Relaxed point defects in Y3BiO6 (R-3)

Each is one defect in a periodic cell, named by the atoms that it adds and removes. Nearby atoms may have rearranged, and its site needn't be the most stable one. Unless it was free, the lattice is the bulk crystal's, which may come from another functional.

One interstitial Zn atom (Bi6O36Y18Zn, charge +2), loosely relaxed in r2SCAN:
61
Lattice="4.8427 -8.3878 0 -4.8427 -8.3878 0 0 0 -11.4816" pbc="T T T"
O -1.149 -12.832 -10.68
O 2.114 -11.358 -10.689
O -0.846 -9.306 -10.691
Y 0.913 -7.768 -10.118
Y -2.355 -5.3 -10.096
Y 1.508 -3.66 -10.063
O 3.168 -8.026 -9.999
O 0.689 -1.562 -9.941
O -3.785 -6.964 -9.773
Bi 0.009 -11.105 -9.577
Y 3.408 -10.122 -9.263
O 1.697 -5.772 -9.293
O -1.017 -6.923 -9.243
Y -0.92 -14.512 -9.072
Y -2.454 -8.681 -9.042
O -0.767 -3.974 -9.032
O 1.25 -9.402 -8.483
O -2.041 -10.991 -8.428
O 1.059 -12.945 -8.261
Bi 0.124 -5.662 -7.645
Zn 2.639 -12.116 -7.476
O 3.541 -10.369 -7.006
O -0.938 -14.845 -6.869
O -2.782 -8.615 -6.859
Y 1.453 -9.305 -6.26
Y -2.367 -10.897 -6.225
O -1.734 -5.311 -6.18
Y 0.734 -13.536 -6.071
O 0.644 -7.213 -6.025
O 1.041 -4.268 -5.988
Bi -0.007 -0.064 -5.798
O 1.714 -11.506 -5.494
O -0.644 -9.617 -5.468
O -1.087 -12.562 -5.252
Y -1.455 -7.535 -5.272
Y 2.347 -5.949 -5.16
Y -0.826 -3.398 -5.084
O -3.701 -6.865 -4.651
O 2.804 -8.257 -4.611
O 0.835 -1.842 -4.608
Bi 0.047 -11.144 -3.798
O -1.182 -7.258 -3.086
O 2.072 -5.83 -2.984
O -0.831 -3.667 -2.959
Y 2.513 -8.091 -2.387
Y -3.33 -6.491 -2.442
Y 0.948 -2.209 -2.364
O 0.688 -12.771 -2.335
O -1.652 -10.948 -2.286
O 1.098 -9.834 -2.19
Bi 0.037 -5.607 -1.882
O -0.594 -15.17 -1.607
O -3.092 -8.613 -1.603
O 3.852 -9.719 -1.463
Y -1.428 -13.073 -1.421
Y 2.404 -11.501 -1.395
Y -0.875 -8.952 -1.423
O 0.865 -7.481 -0.812
O -2.086 -5.417 -0.785
O 1.26 -3.891 -0.764
Bi -4.744 -8.286 -0.042

One interstitial Zn atom (Bi6O36Y18Zn, charge -2), loosely relaxed in r2SCAN:
61
Lattice="4.8427 -8.3878 0 -4.8427 -8.3878 0 0 0 -11.4816" pbc="T T T"
O -1.18 -12.838 -10.715
O 2.018 -11.384 -10.722
O -0.832 -9.337 -10.715
O 0.715 -1.662 -10.164
O 3.053 -8.163 -10.131
Y 0.88 -7.827 -10.118
O -3.761 -6.94 -10.145
Y -2.37 -5.232 -10.121
Y 1.5 -3.717 -10.115
Bi 0.005 -11.182 -9.555
O -1.083 -6.933 -9.327
O 1.711 -5.86 -9.283
O -0.616 -3.974 -9.302
Y -0.881 -14.659 -9.08
Y 3.46 -10.206 -9.075
Y -2.56 -8.674 -9.1
O 0.896 -13.125 -8.475
O -2.133 -10.973 -8.481
O 1.245 -9.443 -8.475
Bi -0.009 -5.594 -7.747
Zn -4.818 -8.389 -7.291
O -0.98 -14.69 -6.88
O 3.502 -10.327 -6.884
O -2.496 -8.554 -6.903
Y 0.872 -13.416 -6.277
Y -2.371 -10.813 -6.283
Y 1.502 -9.321 -6.273
O 0.65 -7.171 -6.168
O -1.691 -5.35 -6.154
O 1.045 -4.243 -6.18
O -1.072 -12.472 -5.411
O 1.657 -11.466 -5.354
O -0.588 -9.608 -5.378
Y -1.412 -7.47 -5.308
Y 2.339 -5.873 -5.325
Y -0.918 -3.423 -5.303
Bi -4.838 -8.394 -4.651
O 2.552 -8.208 -4.591
O -3.537 -6.493 -4.585
O 1 -2.082 -4.579
Bi -0.013 -11.186 -3.848
O -1.219 -7.332 -3.075
O 2.113 -5.775 -3.091
O -0.891 -3.677 -3.07
Y 2.461 -8.061 -2.379
Y -3.367 -6.493 -2.374
Y 0.905 -2.229 -2.369
O 0.647 -12.78 -2.216
O -1.713 -10.946 -2.204
O 1.053 -9.825 -2.232
Bi 0.003 -5.593 -2.006
O -0.67 -15.141 -1.553
O 3.759 -9.78 -1.551
O -3.095 -8.626 -1.533
Y -1.461 -13.074 -1.42
Y 2.362 -11.499 -1.429
Y -0.904 -8.975 -1.421
O 0.827 -7.443 -0.834
O -2.007 -5.37 -0.836
O 1.192 -3.97 -0.83
Bi 4.835 -8.386 -0.043

One interstitial Zn atom (Bi6O36Y18Zn, charge -4), loosely relaxed in r2SCAN:
61
Lattice="4.8427 -8.3878 0 -4.8427 -8.3878 0 0 0 -11.4816" pbc="T T T"
Bi -4.835 -8.389 -11.449
O -1.157 -12.843 -10.677
O 2.016 -11.363 -10.685
O -0.857 -9.35 -10.681
Y 0.892 -7.837 -10.153
O 3.065 -8.168 -10.06
Y -2.388 -5.243 -10.144
Y 1.502 -3.698 -10.138
O -3.767 -6.953 -10.04
O 0.707 -1.652 -10.046
Bi 0.001 -11.183 -9.521
O -1.076 -6.94 -9.358
O -0.627 -3.98 -9.352
O 1.713 -5.856 -9.339
Y -2.546 -8.665 -9.051
Y -0.898 -14.651 -9.047
Y 3.455 -10.228 -9.049
O 0.853 -13.119 -8.46
O -2.103 -10.947 -8.453
O 1.261 -9.472 -8.464
Bi -0.004 -5.594 -7.809
Zn 0.003 -0.004 -7.256
O -1.041 -14.68 -6.859
O 3.538 -10.352 -6.866
O -2.478 -8.52 -6.869
Y 0.838 -13.433 -6.268
Y -2.364 -10.779 -6.262
Y 1.529 -9.336 -6.268
O 0.697 -7.217 -6.323
O -1.754 -5.373 -6.311
O 1.061 -4.177 -6.313
O -1.112 -12.46 -5.411
O 1.668 -11.51 -5.399
O -0.553 -9.575 -5.393
Y -1.34 -7.404 -5.293
Y 2.245 -5.841 -5.307
Y -0.902 -3.516 -5.301
Bi 4.841 -8.384 -4.616
O 2.528 -8.209 -4.558
O -3.521 -6.48 -4.559
O 0.992 -2.082 -4.559
Bi 0.002 -11.186 -3.84
O -1.323 -7.497 -3.058
O 2.326 -5.771 -3.073
O -0.989 -3.504 -3.067
Bi 0.005 -5.596 -2.788
O 0.595 -12.775 -2.259
O -1.672 -10.908 -2.267
O 1.078 -9.88 -2.255
Y 2.49 -8.086 -2.306
Y -3.401 -6.503 -2.307
Y 0.917 -2.198 -2.307
O -0.659 -15.142 -1.429
Y -1.492 -13.042 -1.395
Y 2.358 -11.548 -1.401
O 3.756 -9.773 -1.441
Y -0.863 -8.963 -1.398
O -3.098 -8.649 -1.445
O 0.922 -7.633 -0.815
O -2.233 -5.371 -0.806
O 1.316 -3.767 -0.798

One interstitial Zn atom (Bi6O36Y18Zn, charge -3, atomic moments summing to 0.8 μB), relaxed in r2SCAN:
61
Lattice="4.8427 -8.3878 0 -4.8427 -8.3878 0 0 0 -11.4816" pbc="T T T"
O -0.762 -9.405 -10.759
O -1.219 -12.859 -10.674
O 2.037 -11.332 -10.718
O -3.811 -6.93 -10.208
O 0.659 -1.675 -10.179
Y 0.889 -7.841 -10.133
Y -2.381 -5.218 -10.145
Y 1.464 -3.733 -10.059
O 3.059 -8.157 -10.017
O -1.097 -6.932 -9.571
Bi 0.006 -11.172 -9.533
Y -2.532 -8.669 -9.185
O 1.681 -5.87 -9.231
O -0.648 -3.983 -9.226
Y -0.887 -14.637 -9.093
Y 3.439 -10.219 -9.029
O 0.913 -13.159 -8.487
O -2.145 -10.964 -8.532
O 1.207 -9.443 -8.434
Bi -0.091 -5.686 -7.725
Zn -4.801 -8.39 -7.235
O -2.108 -8.505 -7.087
O -0.935 -14.789 -6.9
O 3.478 -10.247 -6.843
O 0.996 -4.274 -6.365
Y 0.858 -13.392 -6.283
Y -2.396 -10.74 -6.332
Y 1.477 -9.288 -6.193
O 0.616 -7.148 -6.092
O -1.722 -5.341 -6.108
O -1.116 -12.42 -5.637
Y 2.369 -5.887 -5.359
O 1.64 -11.43 -5.334
Y -1.46 -7.463 -5.257
Y -0.916 -3.409 -5.302
O -0.617 -9.621 -5.184
Bi -4.463 -8.461 -4.594
O 2.556 -8.117 -4.645
O 1.006 -2.348 -4.559
O 1.157 -14.616 -4.457
Bi -0.064 -11.301 -3.857
O 2.122 -5.695 -3.128
O -0.914 -3.738 -3.054
O -1.249 -7.278 -3.018
Y 2.477 -8.06 -2.504
O 1.032 -9.863 -2.396
Y 0.919 -2.25 -2.352
Y -3.378 -6.459 -2.3
O -1.714 -10.941 -2.185
O 0.629 -12.765 -2
Bi 0.009 -5.59 -1.999
O -0.698 -15.16 -1.597
O 3.745 -9.774 -1.643
Y -0.886 -8.982 -1.459
Y -1.478 -13.084 -1.383
Y 2.358 -11.49 -1.435
O -3.078 -8.624 -1.388
O 0.89 -7.518 -0.863
O -1.958 -5.326 -0.827
O 1.183 -3.959 -0.789
Bi 4.771 -8.408 -0.056

One interstitial Zn atom (Bi6O36Y18Zn, charge -1, atomic moments summing to 0.8 μB), loosely relaxed in r2SCAN:
61
Lattice="4.8427 -8.3878 0 -4.8427 -8.3878 0 0 0 -11.4816" pbc="T T T"
O -1.208 -12.75 -10.762
O 2.065 -11.408 -10.736
O -0.848 -9.33 -10.744
Y 0.911 -7.814 -10.127
Y -2.356 -5.282 -10.085
Y 1.462 -3.678 -10.116
O 3.142 -8.176 -9.988
O -3.771 -7.055 -9.968
O 0.641 -1.604 -9.835
Bi 0 -11.176 -9.587
O 1.714 -5.821 -9.44
Y -0.915 -14.527 -9.257
O -1.044 -6.963 -9.308
O -0.648 -4.02 -9.26
Y 3.349 -10.305 -9.146
Y -2.431 -8.724 -9.141
O 0.875 -13.099 -8.53
O -2.056 -11 -8.477
O 1.211 -9.448 -8.498
Bi 0.061 -5.628 -7.714
O -0.908 -14.942 -7.119
O 3.695 -10.013 -6.993
O -2.846 -8.555 -6.988
Zn 4.837 -8.379 -6.884
Y 0.918 -13.444 -6.331
Y -2.406 -10.875 -6.265
Y 1.464 -9.305 -6.294
O -1.648 -5.351 -6.286
O 1.083 -4.313 -6.166
O 0.63 -7.194 -6.12
O 1.721 -11.448 -5.579
O -1.027 -12.579 -5.458
O -0.688 -9.611 -5.461
Y -1.467 -7.47 -5.291
Y 2.409 -5.993 -5.276
Y -0.866 -3.352 -5.341
O 0.947 -2.144 -4.636
O 2.401 -8.382 -4.498
O -3.328 -6.364 -4.537
Bi -0.11 -16.424 -4.392
Bi 0.043 -11.198 -3.893
O -1.158 -7.308 -3.067
O 2.084 -5.803 -3.069
O -0.92 -3.715 -3.124
Y 0.905 -2.194 -2.475
O -1.684 -10.938 -2.385
Y 2.432 -8.07 -2.321
Y -3.358 -6.457 -2.316
O 0.62 -12.765 -2.245
O 1.037 -9.869 -2.201
Bi 0.002 -5.577 -2.003
O 3.762 -9.781 -1.556
Y -1.486 -13.042 -1.457
Y -0.893 -8.979 -1.456
O -3.08 -8.627 -1.526
Y 2.373 -11.515 -1.444
O -0.688 -15.11 -1.284
O 0.818 -7.46 -0.82
O -2.037 -5.387 -0.802
O 1.197 -3.846 -0.841
Bi 0.027 -0.057 -0.016

One interstitial Zn atom (Bi6O36Y18Zn, charge +1, atomic moments summing to 0.9 μB), loosely relaxed in r2SCAN:
61
Lattice="4.8427 -8.3878 0 -4.8427 -8.3878 0 0 0 -11.4816" pbc="T T T"
O -1.199 -12.858 -10.749
O 2.047 -11.391 -10.749
O -0.845 -9.309 -10.745
Y 0.91 -7.808 -10.093
Y -2.372 -5.273 -10.091
Y 1.468 -3.698 -10.092
O 3.149 -8.142 -9.945
O -3.786 -7.044 -9.935
O 0.639 -1.587 -9.946
Bi 0.003 -11.184 -9.608
O -1.044 -6.951 -9.277
O 1.706 -5.819 -9.268
O -0.653 -4.003 -9.283
Y -0.912 -14.517 -9.165
Y 3.347 -10.307 -9.172
Y -2.429 -8.723 -9.171
O 0.868 -13.08 -8.492
O -2.079 -10.981 -8.49
O 1.216 -9.487 -8.494
Bi 0 -5.588 -7.708
Zn -4.839 -8.388 -7.073
O -0.814 -15.005 -6.97
O 3.718 -9.979 -6.977
O -2.898 -8.571 -6.973
Y 0.922 -13.419 -6.304
Y -2.395 -10.865 -6.302
Y 1.48 -9.271 -6.305
O 0.641 -7.17 -6.134
O -1.686 -5.353 -6.128
O 1.05 -4.25 -6.121
O -1.038 -12.567 -5.502
O 1.725 -11.395 -5.498
O -0.674 -9.586 -5.508
Y -1.459 -7.482 -5.293
Y 2.366 -5.908 -5.299
Y -0.903 -3.383 -5.292
O 2.599 -8.197 -4.566
O -3.548 -6.547 -4.569
O 0.951 -2.031 -4.566
Bi -4.842 -8.386 -4.454
Bi 0.002 -11.179 -3.897
O -1.191 -7.299 -3.09
O 2.075 -5.777 -3.092
O -0.878 -3.705 -3.089
O 0.65 -12.747 -2.303
O -1.678 -10.961 -2.299
O 1.032 -9.842 -2.287
Y 2.384 -8.048 -2.335
Y -3.314 -6.432 -2.34
Y 0.935 -2.3 -2.337
Bi 0.003 -5.591 -1.971
O -0.638 -15.165 -1.594
O 3.773 -9.746 -1.595
O -3.125 -8.64 -1.587
Y -1.452 -13.069 -1.46
Y 2.362 -11.497 -1.46
Y -0.904 -8.981 -1.454
O 0.837 -7.466 -0.802
O -2.045 -5.376 -0.803
O 1.212 -3.93 -0.803
Bi -4.841 -8.385 -0.031

One interstitial Zn atom (Bi16O96Y48Zn), loosely relaxed in r2SCAN:
161
Lattice="9.6854 5.5919 7.6544 -9.6854 5.5919 7.6544 0 -11.1838 7.6544" pbc="T T T"
O -1.122 -1.643 4.492
O 1.983 -0.154 4.493
O -0.858 1.791 4.492
Zn 0.001 -0.001 4.601
Y 2.432 -2.438 5.19
Y -3.326 -0.887 5.19
Y 0.896 3.322 5.19
O 1.035 -4.224 5.323
O -4.175 1.215 5.322
O 3.14 3.007 5.325
O -3.077 -2.987 5.991
O 4.125 -1.172 5.992
O -1.046 4.156 5.992
Y -0.874 -3.355 6.252
Y 3.343 0.918 6.252
Y -2.467 2.434 6.252
O 1.035 -2.06 7.017
O -2.3 0.136 7.016
O 1.266 1.923 7.017
Bi 0 -0.002 7.146
Bi 4.717 -2.756 7.687
Bi -4.744 -2.708 7.687
Bi 0.027 5.461 7.687
O -1.202 -7.275 8.401
O 2.082 -5.771 8.44
O -6.039 1.083 8.44
O 6.9 2.594 8.403
O -5.697 4.678 8.402
O 3.959 4.688 8.442
O -0.898 -3.633 8.465
O 3.597 1.039 8.464
O -2.697 2.595 8.465
Y -3.379 -6.481 9.043
Y 7.303 0.312 9.044
Y -3.921 6.166 9.043
Y 2.47 -8.055 9.051
Y -8.209 1.889 9.051
Y 5.742 6.164 9.051
O 1.052 -9.821 9.178
O -4.187 -4.371 9.207
O 5.878 -1.443 9.208
O -9.03 3.998 9.177
O -1.69 5.811 9.21
O 7.98 5.82 9.177
Y 0.914 -2.235 9.251
Y -2.39 0.326 9.252
Y 1.479 1.908 9.252
O 3.137 -2.564 9.449
O -3.788 -1.434 9.448
O 0.652 3.997 9.448
Bi -0.014 -5.596 9.553
Bi -4.838 2.81 9.552
Bi 4.854 2.783 9.553
O -3.156 -8.625 9.836
O 9.048 1.579 9.836
O -5.89 7.045 9.838
Y -0.924 -8.953 9.979
O 4.201 -6.81 9.958
O -7.997 -0.234 9.959
Y 8.216 3.675 9.979
Y -7.291 5.276 9.979
O 3.798 7.042 9.962
Y 3.358 -4.712 10.117
Y -2.466 -3.141 10.144
O -1.068 -1.399 10.132
Y -5.758 -0.553 10.118
Y 3.953 -0.565 10.145
O 1.747 -0.225 10.131
O -0.677 1.625 10.133
Y -1.487 3.705 10.145
Y 2.401 5.262 10.118
O 0.84 -7.467 10.644
O -6.887 3.006 10.644
O 6.049 4.46 10.645
O -2.074 -5.438 10.719
O 5.745 0.921 10.719
O -3.67 4.513 10.719
O 1.158 -3.961 10.781
O -4.007 0.978 10.78
O 2.85 2.981 10.78
Bi -4.814 -8.357 11.467
Bi 9.646 0.008 11.467
Bi -4.831 8.349 11.467
Bi 0.001 -0.001 11.607
O -6.03 -4.503 12.233
O 6.914 -2.974 12.234
O -0.883 7.473 12.234
O 3.628 -4.503 12.3
O -2.737 -3.052 12.344
O -5.711 -0.893 12.3
O 4.012 -0.846 12.344
O -1.273 3.897 12.344
O 2.083 5.392 12.301
Y -2.357 -5.312 12.936
Y 7.288 -5.261 12.875
Y -8.198 -3.681 12.875
Y 5.779 0.612 12.936
Y -3.42 4.697 12.936
Y 0.913 8.94 12.875
O 5.879 -7.041 13.026
Y 1.464 -3.727 12.974
O -9.037 -1.573 13.024
Y -3.958 0.595 12.972
Y 2.496 3.13 12.973
O 3.158 8.611 13.024
O 8.008 0.26 13.148
O -4.23 6.803 13.146
O -3.777 -7.066 13.15
O 0.646 -1.622 13.167
O -1.725 0.251 13.166
O 1.081 1.369 13.166
Bi -4.831 -2.807 13.394
Bi 4.847 -2.783 13.394
Bi -0.014 5.587 13.395
O 1.694 -5.873 13.716
O -7.988 -5.833 13.686
O 9.047 -4.002 13.686
O -5.93 1.468 13.714
O 4.239 4.402 13.713
O -1.056 9.833 13.688
Y -5.749 -6.17 13.871
Y 3.925 -6.19 13.882
O -0.637 -4.066 13.885
Y -1.469 -1.923 13.944
Y 8.218 -1.895 13.87
Y -7.323 -0.305 13.879
Y 2.399 -0.312 13.945
O 3.841 1.48 13.887
Y -0.93 2.233 13.945
O -3.202 2.585 13.884
Y 3.399 6.493 13.879
Y -2.469 8.063 13.871
O -3.991 -4.686 14.513
O 5.7 -4.698 14.509
O -6.918 -2.589 14.509
O 2.814 -2.603 14.544
O -3.658 -1.136 14.543
O 6.055 -1.115 14.512
O 0.846 3.736 14.544
O -2.064 5.799 14.513
O 1.22 7.285 14.509
O -1.192 -1.65 16.125
O 2.023 -0.209 16.126
O -0.831 1.856 16.125
Y 2.47 -2.484 16.73
Y -3.384 -0.897 16.73
Y 0.917 3.378 16.729
O 1.064 -4.286 16.802
O -4.242 1.22 16.802
O 3.18 3.062 16.802
Bi 0 -0.001 17.264
O -3.128 -3.039 17.503
O 4.196 -1.19 17.5
O -1.066 4.226 17.503
Y -0.899 -3.393 17.683
Y 3.388 0.917 17.681
Y -2.489 2.473 17.682
O 0.878 -1.956 18.336
O -2.132 0.216 18.336
O 1.255 1.737 18.336
Bi 0.001 -0.001 22.907
